Relaxed structures: P4132 Ta3Al2C(100) on P63/mmc Hf2S(0001)

3 cells of Ta3Al2C(100) on 15 of Hf2S(0001), with [011] along [11-20]; the film is strained by +1.4% and −2.5% in the plane and +0.6% along its normal. The learned potential PET-MAD placed the film on the substrate, for up to three pairs of terminations. DFT then relaxed up to 6 Å on each side of the interface, with the rest of the substrate held and the rest of the film rigid, and the same atoms of each slab alone.

The interface (42 Al, 21 C, 60 Hf, 30 S and 63 Ta atoms), relaxed in r2SCAN+rVV10:
216
Lattice="-10.0973 0 0 5.0486 -14.5741 0 0 0 38.4" pbc="T T F"
S -3.368 -11.663 7.647
S -0.002 -11.663 7.647
S 3.364 -11.663 7.647
S -5.051 -8.748 7.647
S -1.685 -8.748 7.647
S 1.681 -8.748 7.647
S -6.734 -5.834 7.647
S -3.368 -5.834 7.647
S -0.002 -5.834 7.647
S -8.416 -2.919 7.647
S -5.051 -2.919 7.647
S -1.685 -2.919 7.647
S -6.733 -0.004 7.647
S -3.368 -0.004 7.647
S -0.002 -0.004 7.647
Hf -5.048 -12.634 9.181
Hf -1.682 -12.634 9.181
Hf 1.684 -12.634 9.181
Hf -3.365 -9.719 9.181
Hf 0.001 -9.719 9.181
Hf 3.367 -9.719 9.181
Hf -5.048 -6.804 9.181
Hf -1.682 -6.804 9.181
Hf 1.684 -6.804 9.181
Hf -6.731 -3.889 9.181
Hf -3.365 -3.889 9.181
Hf 0.001 -3.889 9.181
Hf -8.414 -0.974 9.181
Hf -5.048 -0.974 9.181
Hf -1.682 -0.974 9.181
Hf -3.366 -13.603 11.591
Hf 0 -13.603 11.591
Hf 3.366 -13.603 11.591
Hf -5.049 -10.688 11.591
Hf -1.683 -10.688 11.591
Hf 1.683 -10.688 11.591
Hf -6.732 -7.773 11.591
Hf -3.366 -7.773 11.591
Hf 0 -7.773 11.591
Hf -5.049 -4.858 11.591
Hf -1.683 -4.858 11.591
Hf 1.683 -4.858 11.591
Hf -6.732 -1.944 11.591
Hf -3.366 -1.944 11.591
Hf 0 -1.944 11.591
S 5.005 -14.554 13.324
S 3.434 -11.689 13.331
S -3.321 -11.612 13.328
S -1.656 -8.774 13.338
S 1.771 -8.789 13.277
S -4.986 -8.705 13.34
S 0.03 -5.816 13.327
S -1.694 -2.922 13.293
S -3.414 0.001 13.343
S -0.012 -11.676 13.37
S -6.751 -5.788 13.386
S -3.398 -5.817 13.373
S -8.47 -2.943 13.361
S -5.131 -2.937 13.387
S -6.774 -0.022 13.355
Hf 0.179 -7.828 14.926
Hf -3.429 -13.505 15.02
Hf 1.792 -10.803 15.018
Hf -6.677 -7.736 15.047
Hf -1.647 -4.842 15.04
Hf -3.365 -2.002 15.007
Hf 3.256 -13.676 15.123
Hf -0.114 -13.621 15.13
Hf -4.889 -10.573 15.084
Hf -3.205 -7.749 15.109
Hf -0.133 -1.869 15.056
Hf -1.619 -10.653 15.201
Hf 1.591 -4.867 15.217
Hf -5.163 -4.838 15.225
Hf -6.972 -2.004 15.162
Hf -6.651 -9.599 17.215
Hf -0.857 -6.734 17.178
Hf -5.1 -1.418 17.222
Hf -5.369 -12.481 17.32
Hf 0.457 -9.731 17.346
Hf -3.319 -3.986 17.429
Hf -8.915 -0.573 17.382
Hf 1.277 -12.74 17.631
Hf -4.716 -7.17 17.592
Hf -0.05 -3.444 17.569
Hf -2.048 -12.564 17.667
Hf 2.354 -6.848 17.834
Hf -2.08 -1.062 17.776
Hf -6.781 -3.922 18.123
Hf -2.136 -9.108 18.419
Al -4.662 -10.218 19.084
Al 0.439 -5.382 19.316
Ta 2.753 -11.089 19.407
Ta -2.325 -6.089 19.36
Ta -7.149 -1.294 19.397
Al -4.486 -0.257 19.441
Al -0.134 -11.084 19.821
Ta -4.365 -13.144 19.906
Ta 0.553 -8.19 19.852
Ta -4.38 -3.143 19.922
Al -0.012 -1.355 19.876
Al -5.22 -5.956 19.988
C 3.679 -12.76 20.424
Ta -6.563 -8.543 20.378
C -1.555 -7.827 20.359
C -6.48 -3.058 20.382
Ta -1.493 -3.657 20.522
Ta -1.485 -13.435 20.612
Al -2.75 -10.939 20.765
Al -7.75 -6.076 20.822
Ta -3.653 -8.221 20.938
Al -2.585 -1.154 20.906
Ta -8.556 -3.373 20.991
Ta 1.627 -13.007 21.097
Ta -5.621 -11.034 21.704
Ta -0.636 -6.219 21.717
Al 1.566 -10.225 21.761
Al -3.45 -5.327 21.793
Ta -5.639 -1.365 21.771
Al -8.482 -0.539 21.784
C -0.143 -13.873 22.25
Ta 4.114 -13.852 22.249
C -5.312 -8.994 22.201
Ta -1.048 -9.005 22.152
C -0.194 -4.165 22.2
Ta -6.024 -4.14 22.223
Al -3.417 -12.637 22.623
Al 1.579 -7.793 22.615
Al -3.413 -2.895 22.643
Ta -0.585 -11.804 22.779
Ta -5.68 -6.947 22.755
Ta -0.558 -2.106 22.789
Ta -3.584 -9.798 23.414
Ta 1.478 -4.962 23.409
Ta -3.534 -0.088 23.453
Al 2.349 -11.932 23.612
Al -2.74 -7.095 23.582
Al -7.762 -2.246 23.605
Ta -1.448 -14.284 24.022
C -1.467 -10.186 23.98
Ta -6.509 -9.425 24.02
C -6.511 -5.34 23.992
Ta -1.464 -4.572 23.998
C -1.43 -0.494 24.009
Al -5.226 -11.961 24.38
Al -0.215 -7.107 24.386
Al -5.241 -2.252 24.406
Ta 0.649 -9.811 24.549
Ta -4.389 -4.966 24.566
Ta -9.422 -0.114 24.578
Ta -2.309 -11.806 25.213
Ta -7.358 -6.948 25.213
Ta -2.309 -2.09 25.213
Al 0.524 -12.639 25.377
Al -4.524 -7.781 25.377
Al 0.524 -2.923 25.377
C -2.719 -13.855 25.778
Ta 3.123 -13.856 25.776
Ta -1.925 -8.998 25.776
C 2.329 -8.997 25.778
Ta -6.974 -4.14 25.776
C -2.719 -4.139 25.778
Al -4.534 -10.223 26.164
Al 0.515 -5.364 26.164
Al -4.534 -0.506 26.164
Ta 2.734 -11.048 26.326
Ta -2.314 -6.19 26.326
Ta -7.363 -1.332 26.326
Ta -4.397 -13.031 26.956
Ta 0.652 -8.172 26.956
Ta -4.397 -3.315 26.956
Al -0.203 -10.91 27.155
Al -5.252 -6.052 27.155
Al -0.203 -1.194 27.155
Ta -1.463 -13.405 27.535
C 3.574 -12.631 27.538
Ta -6.512 -8.547 27.535
C -1.475 -7.772 27.538
Ta -1.463 -3.689 27.535
C -6.524 -2.914 27.538
Al -2.736 -10.935 27.923
Al -7.785 -6.077 27.923
Al -2.736 -1.219 27.923
Ta 1.454 -13.066 28.107
Ta -3.595 -8.208 28.107
Ta -8.644 -3.35 28.107
Ta -5.61 -11.054 28.754
Ta -0.561 -6.196 28.754
Ta -5.61 -1.338 28.754
Al 1.609 -10.212 28.887
Al -3.44 -5.354 28.887
Al -8.488 -0.496 28.887
Ta 4.007 -13.911 29.206
Ta -1.041 -9.053 29.206
Ta -6.09 -4.195 29.206
C -0.192 -13.832 29.284
C -5.24 -8.974 29.284
C -0.192 -4.116 29.284
Al -3.529 -12.589 29.829
Al 1.519 -7.731 29.829
Al -3.529 -2.873 29.829
Ta -0.538 -11.788 29.985
Ta -5.586 -6.93 29.985
Ta -0.538 -2.072 29.985
Ta 1.451 -14.522 30.539
Ta -3.598 -9.664 30.539
Ta 1.451 -4.806 30.539
Al 2.464 -11.959 30.688
Al -2.585 -7.101 30.688
Al -7.634 -2.243 30.688
Ta -1.549 -14.223 30.781
C -1.678 -10.28 30.805
Ta -6.598 -9.365 30.781
C -6.726 -5.422 30.805
Ta -1.549 -4.507 30.781
C -1.678 -0.564 30.805

The strained slab of P4132 Ta3Al2C(100) alone (42 Al, 21 C and 63 Ta atoms), relaxed in r2SCAN+rVV10:
126
Lattice="-10.0973 0 0 5.0486 -14.5741 0 0 0 25.6" pbc="T T F"
Al -4.68 -10.145 6.959
Al 0.368 -5.287 6.959
Al -4.681 -0.429 6.959
Ta 2.87 -10.949 7.24
Ta -2.179 -6.091 7.24
Ta -7.227 -1.232 7.24
Ta -4.399 -13.005 7.756
Al 0.007 -10.947 7.797
Ta 0.65 -8.147 7.756
Al -5.042 -6.089 7.796
Ta -4.399 -3.289 7.756
Al 0.007 -1.231 7.796
C 3.622 -12.718 8.126
C -1.427 -7.86 8.126
C -6.476 -3.002 8.126
Ta -1.467 -13.419 8.428
Ta -6.516 -8.561 8.428
Ta -1.467 -3.703 8.428
Al -2.687 -10.884 8.539
Al -7.735 -6.026 8.539
Al -2.687 -1.168 8.539
Ta 1.578 -13.04 8.842
Ta -3.471 -8.182 8.842
Ta -8.519 -3.323 8.842
Ta -5.653 -11.08 9.549
Ta -0.604 -6.222 9.55
Ta -5.653 -1.364 9.55
Al 1.645 -10.21 9.626
Al -3.404 -5.352 9.626
Al -8.453 -0.494 9.626
C -0.148 -13.889 10.028
Ta 4.099 -13.867 9.985
C -5.196 -9.031 10.028
Ta -0.95 -9.009 9.985
Ta -5.998 -4.151 9.985
C -0.148 -4.173 10.028
Al -3.401 -12.612 10.427
Al 1.648 -7.754 10.427
Al -3.401 -2.896 10.427
Ta -0.537 -11.81 10.611
Ta -5.586 -6.952 10.611
Ta -0.537 -2.094 10.611
Ta -3.541 -9.802 11.246
Ta 1.508 -4.944 11.246
Ta -3.541 -0.086 11.246
Al 2.358 -11.962 11.417
Al -2.691 -7.104 11.417
Al -7.739 -2.246 11.417
Ta -1.447 -14.282 11.819
C -1.433 -10.191 11.792
Ta -6.495 -9.424 11.819
C -6.482 -5.332 11.792
Ta -1.447 -4.566 11.819
C -1.433 -0.474 11.792
Al -5.222 -11.964 12.209
Al -0.173 -7.106 12.209
Al -5.222 -2.248 12.209
Ta 0.679 -9.823 12.382
Ta -4.37 -4.965 12.382
Ta -9.418 -0.107 12.382
Ta -2.288 -11.801 13.028
Ta -7.337 -6.943 13.028
Ta -2.288 -2.085 13.028
Al 0.545 -12.635 13.192
Al -4.504 -7.777 13.192
Al 0.545 -2.919 13.192
C -2.698 -13.851 13.593
Ta 3.144 -13.852 13.591
Ta -1.904 -8.994 13.591
C 2.35 -8.993 13.593
Ta -6.953 -4.136 13.591
C -2.698 -4.135 13.593
Al -4.513 -10.218 13.979
Al 0.536 -5.36 13.979
Al -4.513 -0.502 13.979
Ta 2.755 -11.044 14.141
Ta -2.293 -6.186 14.141
Ta -7.342 -1.328 14.141
Ta -4.376 -13.026 14.771
Ta 0.673 -8.168 14.771
Ta -4.376 -3.31 14.771
Al -0.182 -10.906 14.97
Al -5.231 -6.048 14.97
Al -0.182 -1.19 14.97
Ta -1.442 -13.401 15.351
C 3.595 -12.626 15.354
Ta -6.491 -8.543 15.351
C -1.454 -7.768 15.354
Ta -1.442 -3.685 15.351
C -6.503 -2.91 15.354
Al -2.715 -10.931 15.739
Al -7.764 -6.073 15.739
Al -2.715 -1.215 15.739
Ta 1.474 -13.062 15.922
Ta -3.574 -8.204 15.922
Ta -8.623 -3.346 15.922
Ta -5.589 -11.05 16.569
Ta -0.541 -6.192 16.569
Ta -5.589 -1.334 16.569
Al 1.63 -10.207 16.702
Al -3.419 -5.349 16.702
Al -8.467 -0.491 16.702
Ta 4.028 -13.907 17.021
Ta -1.02 -9.049 17.021
Ta -6.069 -4.191 17.021
C -0.171 -13.828 17.099
C -5.219 -8.969 17.099
C -0.171 -4.111 17.099
Al -3.509 -12.585 17.644
Al 1.54 -7.726 17.644
Al -3.509 -2.868 17.644
Ta -0.517 -11.784 17.8
Ta -5.565 -6.926 17.8
Ta -0.517 -2.068 17.8
Ta 1.472 -14.518 18.354
Ta -3.577 -9.659 18.354
Ta 1.472 -4.801 18.354
Al 2.485 -11.954 18.503
Al -2.564 -7.096 18.503
Al -7.613 -2.238 18.503
Ta -1.528 -14.219 18.596
C -1.657 -10.276 18.62
Ta -6.577 -9.361 18.596
C -6.705 -5.418 18.62
Ta -1.528 -4.503 18.596
C -1.657 -0.56 18.62
